Relaxed structures from a DFT study of Be on Si's site in SiC (F-43m)

They can include metastable forms and reference structures, such as a clean host or a free molecule. Learned potentials proposed many of the starting structures, and made any amorphous part.

A periodic cell (BeC128Si127, charge -1, net moment 1 μB), relaxed in DD-r2SCAN (15.3% exact exchange):
256
Lattice="-8.6887 8.6887 8.6887 8.6887 -8.6887 8.6887 8.6887 8.6887 -8.6887" pbc="T T T"
C 7.6 7.602 -7.596
C 7.605 5.428 -5.428
C 11.946 5.429 -5.43
C 5.427 7.606 -5.428
C 9.772 7.597 -5.429
C 7.596 9.773 -5.429
Si 6.516 6.517 -4.352
Si 8.687 8.688 -4.351
Si 8.685 4.347 -4.347
Si 13.031 4.344 -4.345
Si 10.856 6.515 -4.346
Si 6.513 10.857 -4.346
Si 4.343 13.032 -4.345
C 7.602 3.257 -3.257
C 11.945 3.258 -3.258
C 5.429 5.431 -3.258
C 9.773 5.429 -3.257
C 3.256 7.603 -3.257
C 7.602 7.603 -3.259
C 5.428 9.774 -3.257
C 3.257 11.946 -3.258
Si 8.687 2.172 -2.172
Si 13.037 2.172 -2.171
Si 6.515 4.344 -2.174
Si 10.86 4.344 -2.172
Si 4.343 6.516 -2.174
Si 8.687 6.517 -2.174
Si 2.171 8.689 -2.172
Si 6.516 8.688 -2.174
Si 4.343 10.861 -2.172
Si 2.171 13.038 -2.171
C 7.601 1.086 -1.085
C 11.946 1.086 -1.086
C 5.43 3.258 -1.087
C 9.774 3.258 -1.085
C 3.257 5.431 -1.087
C 7.602 5.431 -1.086
C 11.944 5.431 -1.085
C 1.085 7.602 -1.085
C 5.429 7.603 -1.086
C 3.257 9.775 -1.085
C 1.085 11.947 -1.086
C 5.43 11.946 -1.085
Si 4.336 0 0
Si 8.688 0 0.001
Si 13.04 0 0
Si 15.223 2.145 -0.016
Si 2.177 2.178 -0.022
Si 6.514 2.172 0
Si 10.862 2.171 0
Si -0.001 4.337 0
Si 4.347 4.348 -0.003
Si 8.688 4.344 0
Si 13.034 4.341 -0.002
Si 2.171 6.515 0
Si 6.517 6.518 0
Si -0.001 8.689 0.001
Si 4.343 8.689 0
Si 2.17 10.864 0
Si -0.001 13.041 0
Si 4.34 13.035 -0.002
Si 2.143 15.225 -0.016
C 7.601 -1.086 1.086
C 11.946 -1.086 1.086
C 5.429 1.086 1.086
C 9.774 1.086 1.086
C 14.118 1.086 1.086
C 3.264 3.265 1.086
C 7.601 3.258 1.086
C 11.946 3.258 1.087
C 1.085 5.43 1.086
C 5.431 5.433 1.086
C 9.773 5.43 1.087
C -1.087 7.602 1.086
C 3.257 7.602 1.086
C 7.602 7.603 1.087
C 1.085 9.775 1.086
C 5.429 9.774 1.087
C -1.087 11.947 1.086
C 3.257 11.947 1.087
C 1.085 14.119 1.086
C 1.187 1.188 1.188
Si 15.223 -0.016 2.145
Si -0.017 15.225 2.145
Si 8.687 -2.172 2.172
Si 13.037 -2.171 2.173
Si 2.177 -0.023 2.178
Si 6.514 0 2.173
Si 10.862 -0.001 2.172
Si -0.024 2.178 2.178
Si 4.343 2.172 2.172
Si 8.688 2.172 2.173
Si 13.038 2.167 2.168
Si 2.17 4.344 2.172
Si 6.517 4.346 2.174
Si 10.861 4.343 2.173
Si -0.002 6.515 2.173
Si 4.345 6.518 2.174
Si 8.688 6.517 2.175
Si -2.174 8.689 2.172
Si 2.171 8.689 2.173
Si 6.516 8.69 2.175
Si -0.002 10.864 2.172
Si 4.342 10.862 2.173
Si -2.172 13.038 2.173
Si 2.166 13.039 2.168
C 7.602 -3.258 3.257
C 11.945 -3.258 3.259
C 5.43 -1.088 3.259
C 9.774 -1.086 3.258
C 3.264 1.086 3.266
C 7.601 1.086 3.259
C 11.946 1.086 3.258
C 1.085 3.265 3.266
C 5.43 3.259 3.259
C 9.773 3.257 3.258
C 14.117 3.258 3.259
C -1.089 5.431 3.259
C 3.258 5.431 3.259
C 7.601 5.431 3.259
C -3.259 7.603 3.257
C 1.085 7.602 3.259
C 5.43 7.602 3.259
C -1.087 9.775 3.258
C 3.256 9.774 3.258
C -3.26 11.946 3.259
C 1.085 11.947 3.258
Si 8.685 -4.348 4.347
Si 13.031 -4.345 4.344
Si 6.515 -2.174 4.345
Si 10.86 -2.173 4.344
Si 4.347 -0.003 4.349
Si 8.688 0 4.345
Si 13.034 -0.002 4.341
Si 2.17 2.172 4.345
Si 6.517 2.174 4.346
Si 10.861 2.172 4.344
Si -0.004 4.348 4.349
Si 4.345 4.346 4.347
Si 8.69 4.347 4.348
Si -2.176 6.516 4.345
Si 2.173 6.518 4.346
Si -0.001 8.689 4.345
Si 4.346 8.691 4.348
Si -2.174 10.861 4.344
Si 2.171 10.862 4.344
Si 6.52 6.522 4.352
Si 8.687 8.688 4.353
C 7.605 -5.429 5.429
C 11.946 -5.431 5.43
C 5.429 -3.259 5.431
C 9.773 -3.257 5.43
C 3.257 -1.088 5.431
C 7.602 -1.087 5.431
C 1.085 1.086 5.43
C 5.431 1.086 5.433
C 9.773 1.086 5.431
C -1.089 3.258 5.431
C 3.258 3.259 5.431
C 7.601 3.259 5.431
C -3.26 5.431 5.431
C 1.085 5.432 5.433
C 5.43 5.431 5.432
C 9.772 5.428 5.428
C -5.43 7.606 5.429
C -1.088 7.603 5.431
C 3.258 7.602 5.431
C 7.602 7.603 5.433
C -3.258 9.775 5.43
C 1.085 9.774 5.431
C 5.427 9.774 5.428
Si 6.516 -4.352 6.517
Si 10.856 -4.347 6.515
Si 4.343 -2.174 6.517
Si 8.687 -2.175 6.517
Si 2.171 0 6.516
Si 6.517 -0.001 6.518
Si -0.002 2.172 6.516
Si 4.345 2.174 6.518
Si 8.688 2.175 6.518
Si -2.176 4.344 6.517
Si 2.173 4.346 6.518
Si 6.52 4.352 6.522
Si -4.353 6.517 6.517
Si -0.002 6.518 6.518
Si 4.351 6.522 6.522
Si 8.703 6.536 6.537
Si -2.176 8.688 6.517
Si 2.174 8.689 6.518
Si 6.535 8.704 6.537
Si -4.348 10.857 6.515
C 7.6 -7.596 7.602
C 5.427 -5.429 7.606
C 9.772 -5.429 7.598
C 7.602 -3.26 7.603
C 1.084 -1.086 7.603
C 5.43 -1.087 7.603
C -1.087 1.086 7.603
C 3.257 1.086 7.603
C 7.602 1.086 7.604
C 1.085 3.258 7.603
C 5.43 3.259 7.603
C -5.43 5.428 7.606
C -1.088 5.431 7.603
C 3.258 5.431 7.603
C 7.602 5.433 7.604
C -7.597 7.602 7.602
C -3.261 7.603 7.603
C 1.085 7.603 7.604
C 5.431 7.603 7.604
C -5.43 9.773 7.598
Be 8.54 8.541 8.541
Si 2.171 -2.172 8.689
Si 6.516 -2.175 8.689
Si -0.001 0 8.689
Si 4.343 0 8.69
Si -2.174 2.172 8.689
Si 2.171 2.172 8.69
Si 6.516 2.175 8.69
Si -0.001 4.344 8.69
Si 4.346 4.347 8.691
Si -2.176 6.517 8.689
Si 2.174 6.517 8.69
Si 6.535 6.536 8.705
C 7.596 -5.429 9.774
C 5.428 -3.257 9.775
C 3.257 -1.086 9.775
C 1.085 1.086 9.775
C 5.429 1.086 9.775
C -1.087 3.258 9.775
C 3.256 3.257 9.775
C -3.258 5.429 9.775
C 1.085 5.43 9.775
C 5.427 5.428 9.774
C -5.43 7.597 9.774
Si 6.513 -4.347 10.858
Si 4.343 -2.173 10.862
Si 2.17 -0.001 10.864
Si -0.002 2.171 10.864
Si 4.342 2.172 10.863
Si -2.174 4.344 10.862
Si 2.171 4.343 10.863
Si -4.348 6.515 10.858
C 3.257 -3.258 11.947
C 1.085 -1.086 11.948
C -1.087 1.086 11.948
C 3.257 1.086 11.947
C -3.26 3.258 11.947
C 1.085 3.258 11.947
Si 2.171 -2.171 13.039
Si 4.34 -0.002 13.036
Si -2.173 2.172 13.039
Si 2.166 2.167 13.039
C 1.085 1.086 14.119
Si 2.143 -0.016 15.225
Si -0.017 2.145 15.225

A periodic cell (BeC128Si127, charge -2), relaxed in DD-r2SCAN (15.3% exact exchange):
256
Lattice="-8.6887 8.6887 8.6887 8.6887 -8.6887 8.6887 8.6887 8.6887 -8.6887" pbc="T T T"
C 7.601 7.602 -7.602
Si 6.516 8.684 -6.517
C 5.43 7.602 -5.429
C 9.774 7.602 -5.43
Si 6.523 6.505 -4.351
Si 13.023 4.344 -4.344
Si 10.86 6.508 -4.344
Si 4.345 8.686 -4.343
Si 8.688 8.684 -4.345
Si 4.341 13.033 -4.341
C 3.258 3.258 -3.258
C 11.95 3.255 -3.253
C 5.43 5.429 -3.259
C 9.771 5.435 -3.253
C 3.258 7.602 -3.259
C 7.601 7.602 -3.258
C 5.431 9.775 -3.26
C 3.257 11.947 -3.257
Si 13.028 2.176 -2.175
Si 2.174 4.344 -2.173
Si 6.523 4.337 -2.183
Si 10.86 4.344 -2.18
Si 4.346 6.514 -2.174
Si 8.691 6.513 -2.175
Si 2.171 8.689 -2.163
Si 6.515 8.686 -2.173
Si 4.339 10.857 -2.168
Si 2.164 13.026 -2.16
C 3.255 1.087 -1.083
C 7.601 1.086 -1.086
C 11.945 1.086 -1.086
C 1.085 3.259 -1.085
C 5.43 3.259 -1.086
C 9.774 3.258 -1.086
C 3.258 5.429 -1.086
C 7.601 5.43 -1.086
C 5.43 7.602 -1.086
C 3.262 9.778 -1.09
C 1.084 11.946 -1.083
C 3.256 14.118 -1.084
Si 2.171 2.172 0.001
Si 6.516 2.171 -0.004
Si 10.859 2.173 -0.004
Si 0 4.349 0.002
Si 4.345 4.345 -0.002
Si 8.688 4.343 -0.004
Si 2.171 6.525 0.001
Si 6.515 6.515 -0.002
Si 0.02 8.719 0.031
Si 4.335 8.689 0.001
Si 2.141 10.84 0.031
Si 6.511 10.86 0.002
Si -0.022 13.003 0.031
Si 4.332 13.026 0.008
Si 2.164 15.194 0.008
Si -0.002 17.373 0.002
C 3.257 -1.087 1.086
C 7.602 -1.086 1.086
C 11.944 -1.084 1.087
C 1.084 1.086 1.087
C 5.429 1.086 1.086
C 9.773 1.087 1.086
C 14.118 1.086 1.087
C -1.087 3.259 1.087
C 3.257 3.259 1.087
C 7.602 3.258 1.086
C 11.946 3.258 1.086
C 1.085 5.431 1.087
C 5.431 5.428 1.087
C 9.773 5.43 1.086
C -1.087 7.605 1.087
C 3.262 7.598 1.09
C 7.601 7.603 1.087
C 1.095 9.764 1.076
C 5.428 9.775 1.087
C 3.255 11.946 1.087
C 1.084 14.117 1.087
Si 4.339 -2.176 2.176
Si 8.688 -2.172 2.173
Si 2.17 -0.005 2.174
Si 6.516 0 2.173
Si 10.859 0 2.172
Si -0.001 2.172 2.173
Si 4.343 2.172 2.173
Si 8.688 2.172 2.173
Si 13.032 2.172 2.173
Si -2.172 4.349 2.174
Si 2.17 4.349 2.172
Si 6.516 4.344 2.172
Si 10.859 4.344 2.173
Si -0.001 6.531 2.173
Si 4.339 6.52 2.169
Si 8.687 6.517 2.173
Si -2.143 8.719 2.194
Si 2.141 8.719 2.152
Si 6.511 8.69 2.172
Be -0.001 10.861 2.173
Si 4.329 10.861 2.173
Si -2.143 13.003 2.152
Si 2.141 13.003 2.194
Si -0.001 15.191 2.173
C 3.262 -3.254 3.256
C 7.601 -3.258 3.259
C 11.946 -3.259 3.259
C 5.431 -1.084 3.258
C 9.773 -1.086 3.259
C -1.087 1.086 3.258
C 3.257 1.086 3.259
C 7.602 1.087 3.259
C 11.946 1.086 3.259
C -3.259 3.259 3.259
C 1.084 3.259 3.258
C 5.429 3.258 3.259
C 9.773 3.258 3.259
C -1.087 5.431 3.259
C 3.257 5.431 3.259
C 7.602 5.43 3.259
C 11.944 5.428 3.258
C 1.084 7.605 3.258
C 5.429 7.603 3.259
C -1.098 9.764 3.27
C 3.255 9.775 3.258
C -3.257 11.946 3.258
C 5.428 11.947 3.259
C 1.095 11.958 3.27
C -1.087 14.117 3.258
Si 8.688 -4.345 4.345
Si 6.515 -2.17 4.348
Si 10.862 -2.174 4.345
Si 4.345 0 4.347
Si 8.688 0.001 4.35
Si -2.173 2.172 4.345
Si 2.171 2.173 4.345
Si 6.516 2.173 4.35
Si 10.859 2.171 4.35
Si -0.002 4.349 4.344
Si 4.341 4.347 4.345
Si 8.687 4.343 4.349
Si -2.173 6.525 4.345
Si 2.164 6.528 4.338
Si 6.513 6.518 4.345
Si 10.86 6.515 4.347
Si -4.337 8.689 4.345
Si -0.022 8.719 4.315
Si 4.332 8.696 4.338
Si -2.143 10.84 4.315
Si 2.141 10.882 4.315
Si 6.511 10.862 4.344
Si -4.334 13.026 4.338
Si 0.02 13.003 4.315
C 7.601 -5.431 5.431
C 5.43 -3.257 5.432
C 9.773 -3.26 5.429
C 3.258 -1.085 5.432
C 7.601 -1.086 5.432
C 1.085 1.086 5.431
C 5.43 1.086 5.432
C 9.774 1.086 5.432
C -1.087 3.259 5.431
C 3.255 3.258 5.429
C 7.601 3.258 5.432
C -3.26 5.429 5.432
C 1.085 5.431 5.431
C 5.428 5.431 5.43
C 9.774 5.43 5.432
C -5.433 7.602 5.432
C -1.084 7.598 5.436
C 3.256 7.604 5.43
C 7.602 7.605 5.429
C -3.264 9.778 5.436
C 1.084 9.775 5.429
C 5.429 9.775 5.431
C -1.087 11.946 5.429
Si 8.687 -6.517 6.517
Si 6.515 -4.342 6.519
Si 4.346 -2.17 6.52
Si 8.691 -2.168 6.521
Si 2.174 0 6.519
Si 6.523 0.007 6.528
Si -0.001 2.172 6.517
Si 4.347 2.176 6.521
Si 8.688 2.172 6.532
Si -2.176 4.344 6.519
Si 2.171 4.347 6.515
Si 6.515 4.344 6.526
Si -4.348 6.514 6.52
Si -0.005 6.52 6.513
Si 4.341 6.519 6.515
Si 8.684 6.513 6.521
Si -6.517 8.686 6.519
Si -2.173 8.689 6.509
Si 2.164 8.696 6.506
Si 6.513 8.689 6.515
Si -4.342 10.857 6.513
Si -0.001 10.861 6.503
C 7.602 -7.603 7.603
C 5.431 -5.431 7.605
C 3.258 -3.257 7.604
C 7.601 -3.258 7.604
C 1.084 -1.084 7.605
C 5.43 -1.085 7.604
C 9.771 -1.091 7.599
C -1.088 1.086 7.603
C 3.258 1.086 7.604
C 7.602 1.087 7.606
C -3.26 3.259 7.604
C 1.085 3.258 7.603
C 5.425 3.255 7.599
C -1.087 5.428 7.605
C 3.256 5.431 7.602
C 7.604 5.435 7.599
C -7.603 7.602 7.604
C -3.26 7.602 7.604
C 1.085 7.603 7.603
C 5.428 7.604 7.602
Si 6.516 -6.516 8.69
Si 4.345 -4.342 8.689
Si 2.173 -2.17 8.689
Si 6.523 -2.161 8.697
Si -0.001 0 8.69
Si 4.354 0.007 8.697
Si 2.176 2.173 8.69
Si 6.546 2.193 8.72
Si -0.002 4.344 8.69
Si 4.352 4.344 8.689
Si -2.176 6.515 8.689
Si 2.171 6.518 8.687
Si 6.515 6.508 8.689
Si -4.347 8.686 8.689
Si -0.002 8.69 8.685
Si 4.341 8.689 8.687
C 5.43 -3.258 9.775
C 3.258 -1.086 9.775
C 1.085 1.087 9.776
C 5.432 1.087 9.776
C -1.088 3.258 9.776
C 3.258 3.258 9.775
C 7.591 3.269 9.765
C -3.26 5.43 9.775
C 1.085 5.43 9.776
C 5.425 5.435 9.778
Si 4.347 -2.168 10.865
Si 2.175 0.001 10.862
Si -0.001 2.172 10.861
Si 4.358 2.172 10.861
Si -2.178 4.343 10.862
Si 2.176 4.343 10.861
Si 4.347 6.513 10.858
C 1.085 -1.086 11.947
C 5.425 -1.091 11.945
C -1.088 1.087 11.947
C 3.258 1.086 11.948
C 1.085 3.258 11.947
Si -0.002 0 13.033
Si 2.176 2.171 13.033
C 1.085 1.086 14.12

A periodic cell (BeC128Si127, net moment 2 μB), relaxed in r2SCAN:
256
Lattice="-8.7134 8.7134 8.7134 8.7134 -8.7134 8.7134 8.7134 8.7134 -8.7134" pbc="T T T"
C 7.637 7.615 -7.615
Si 6.554 8.708 -6.55
Si 8.702 6.542 -6.542
C 7.626 5.439 -5.439
C 11.979 5.444 -5.444
C 5.448 7.625 -5.446
C 9.8 7.619 -5.44
C 7.621 9.803 -5.442
Si 4.356 4.358 -4.358
Si 8.712 4.354 -4.354
Si 13.07 4.355 -4.355
Si 6.536 6.534 -4.359
Si 10.889 6.532 -4.354
Si 4.359 8.714 -4.359
Si 8.712 8.713 -4.357
Si 6.533 10.891 -4.355
C 7.624 3.265 -3.264
C 11.981 3.266 -3.266
C 5.445 5.446 -3.267
C 9.802 5.443 -3.264
C 3.268 7.625 -3.268
C 7.623 7.624 -3.266
C 5.444 9.803 -3.266
C 3.266 11.981 -3.267
Si 4.355 2.181 -2.18
Si 8.713 2.177 -2.176
Si 13.075 2.177 -2.176
Si 6.535 4.356 -2.179
Si 10.892 4.355 -2.176
Si 4.356 6.536 -2.18
Si 8.713 6.534 -2.178
Si 2.178 8.714 -2.179
Si 6.534 8.713 -2.178
Si 4.355 10.892 -2.177
Si 2.174 13.071 -2.175
C 3.267 1.092 -1.092
C 7.622 1.088 -1.088
C 11.983 1.088 -1.088
C 5.445 3.268 -1.09
C 9.802 3.266 -1.087
C 3.266 5.447 -1.091
C 7.623 5.445 -1.088
C 1.088 7.625 -1.089
C 5.445 7.624 -1.089
C 3.266 9.803 -1.088
C 1.087 11.98 -1.089
C 5.443 11.982 -1.088
C 3.266 14.157 -1.088
Si 4.35 0 0
Si 8.712 0 0
Si 13.077 0 0
Be 17.266 0 0
Si 2.164 2.174 -0.017
Si 6.532 2.178 0
Si 10.893 2.177 0
Si -0.001 4.356 0
Si 4.355 4.358 -0.005
Si 8.713 4.355 0
Si 2.177 6.535 0
Si 6.534 6.535 -0.001
Si -0.001 8.713 0
Si 4.356 8.713 0
Si 2.177 10.891 0.001
Si -0.001 13.07 0.001
Si 4.355 13.069 0.006
Si 2.164 15.253 0.018
C 3.267 -1.092 1.093
C 7.622 -1.088 1.089
C 11.983 -1.088 1.089
C 1.134 1.136 1.136
C 5.442 1.088 1.089
C 9.802 1.089 1.089
C 14.166 1.088 1.088
C 3.266 3.27 1.089
C 7.622 3.266 1.089
C 11.982 3.266 1.09
C 1.087 5.447 1.089
C 5.443 5.445 1.089
C 9.802 5.445 1.089
C -1.091 7.624 1.09
C 3.266 7.624 1.089
C 7.623 7.624 1.09
C 1.088 9.802 1.09
C 5.445 9.802 1.09
C -1.09 11.98 1.09
C 3.266 11.98 1.092
C 1.086 14.154 1.095
Si 4.355 -2.181 2.181
Si 8.713 -2.177 2.177
Si 13.075 -2.177 2.177
Si 2.164 -0.017 2.175
Si 6.532 -0.001 2.178
Si 10.893 0 2.177
Si -0.017 2.174 2.175
Si 4.351 2.175 2.176
Si 8.711 2.177 2.177
Si 13.075 2.176 2.176
Si 2.174 4.356 2.176
Si 6.532 4.355 2.177
Si 10.891 4.356 2.178
Si -0.001 6.536 2.18
Si 4.355 6.535 2.178
Si 8.712 6.534 2.178
Si -2.179 8.715 2.179
Si 2.178 8.713 2.18
Si 6.534 8.714 2.179
Si -0.001 10.892 2.18
Si 4.356 10.891 2.181
Si -2.177 13.073 2.18
Si 2.175 13.068 2.182
C 7.624 -3.265 3.265
C 11.981 -3.266 3.267
C 5.445 -1.09 3.268
C 9.802 -1.088 3.266
C 3.266 1.088 3.27
C 7.622 1.089 3.267
C 11.982 1.09 3.267
C -3.268 3.268 3.268
C 1.088 3.271 3.271
C 5.442 3.266 3.267
C 9.802 3.267 3.267
C -1.092 5.447 3.269
C 3.266 5.446 3.268
C 7.621 5.445 3.266
C -3.27 7.625 3.269
C 1.088 7.624 3.269
C 5.444 7.624 3.267
C 9.801 7.624 3.267
C -1.09 9.802 3.269
C 3.268 9.802 3.269
C -3.268 11.981 3.268
C 1.089 11.978 3.271
Si 8.712 -4.354 4.355
Si 6.535 -2.179 4.357
Si 10.892 -2.177 4.355
Si 4.355 -0.006 4.358
Si 8.713 0 4.356
Si 2.174 2.176 4.357
Si 6.532 2.176 4.356
Si 10.891 2.178 4.356
Si -4.359 4.357 4.358
Si -0.006 4.359 4.36
Si 4.354 4.356 4.356
Si 8.707 4.354 4.355
Si -2.181 6.537 4.359
Si 2.178 6.536 4.358
Si 6.533 6.535 4.356
Si -0.001 8.714 4.358
Si 4.359 8.713 4.36
Si -2.179 10.893 4.358
Si 2.179 10.89 4.359
C 7.626 -5.439 5.44
C 11.979 -5.444 5.445
C 5.445 -3.267 5.446
C 9.802 -3.265 5.444
C 3.266 -1.091 5.448
C 7.623 -1.089 5.446
C 1.087 1.089 5.448
C 5.443 1.089 5.446
C 9.802 1.089 5.445
C -1.092 3.269 5.448
C 3.266 3.267 5.446
C 7.621 3.266 5.445
C -3.271 5.447 5.448
C 1.088 5.447 5.447
C 5.445 5.445 5.446
C 9.802 5.443 5.443
C -1.091 7.625 5.447
C 3.269 7.624 5.448
C 7.621 7.624 5.443
C -3.269 9.804 5.446
C 1.089 9.801 5.448
C 5.448 9.802 5.447
Si 8.702 -6.542 6.543
Si 6.536 -4.359 6.534
Si 10.889 -4.355 6.532
Si 4.356 -2.18 6.536
Si 8.713 -2.179 6.535
Si 2.177 -0.001 6.536
Si 6.534 -0.002 6.535
Si -0.001 2.179 6.536
Si 4.355 2.177 6.536
Si 8.712 2.178 6.535
Si -2.181 4.358 6.537
Si 2.178 4.358 6.536
Si 6.533 4.356 6.536
Si -4.363 6.538 6.539
Si -0.002 6.536 6.537
Si 4.361 6.538 6.538
Si 8.697 6.539 6.54
Si -2.181 8.714 6.536
Si 2.18 8.714 6.537
Si 6.554 8.719 6.551
C 7.637 -7.615 7.616
C 5.448 -5.446 7.625
C 9.8 -5.44 7.619
C 3.268 -3.269 7.626
C 7.623 -3.267 7.624
C 1.088 -1.09 7.625
C 5.445 -1.089 7.625
C -1.091 1.09 7.625
C 3.266 1.089 7.625
C 7.623 1.089 7.624
C 1.088 3.269 7.625
C 5.444 3.266 7.624
C -1.091 5.447 7.625
C 3.269 5.447 7.624
C 7.621 5.442 7.625
C -7.579 7.578 7.578
C -3.272 7.625 7.626
C 1.089 7.624 7.625
C 5.452 7.626 7.626
Si 6.554 -6.551 8.708
Si 4.359 -4.359 8.715
Si 2.178 -2.179 8.714
Si 6.534 -2.179 8.714
Si -0.001 0 8.714
Si 4.356 0 8.714
Si -2.179 2.178 8.716
Si 2.178 2.179 8.713
Si 6.534 2.179 8.714
Si -0.001 4.358 8.714
Si 4.359 4.359 8.713
Si -2.181 6.536 8.715
Si 2.18 6.536 8.714
Si 6.554 6.551 8.72
C 7.621 -5.442 9.803
C 5.444 -3.266 9.804
C 3.266 -1.089 9.803
C 1.088 1.09 9.803
C 5.445 1.089 9.803
C -1.09 3.268 9.803
C 3.268 3.269 9.802
C -3.269 5.446 9.804
C 1.089 5.447 9.802
C 5.448 5.446 9.802
Si 6.533 -4.356 10.892
Si 4.355 -2.177 10.892
Si 2.177 0.001 10.892
Si -0.001 2.179 10.892
Si 4.356 2.18 10.891
Si -2.179 4.357 10.893
Si 2.179 4.359 10.891
C 3.266 -3.267 11.982
C -1.09 1.089 11.981
C 3.266 1.091 11.98
C -3.268 3.268 11.981
C 1.089 3.27 11.979
Si 2.174 -2.176 13.071
Si -0.001 0.001 13.071
Si 4.355 0.006 13.07
Si -2.177 2.18 13.073
Si 2.175 2.182 13.069
C 3.266 -1.088 14.158
C 1.086 1.095 14.154
Si 2.164 0.017 15.253
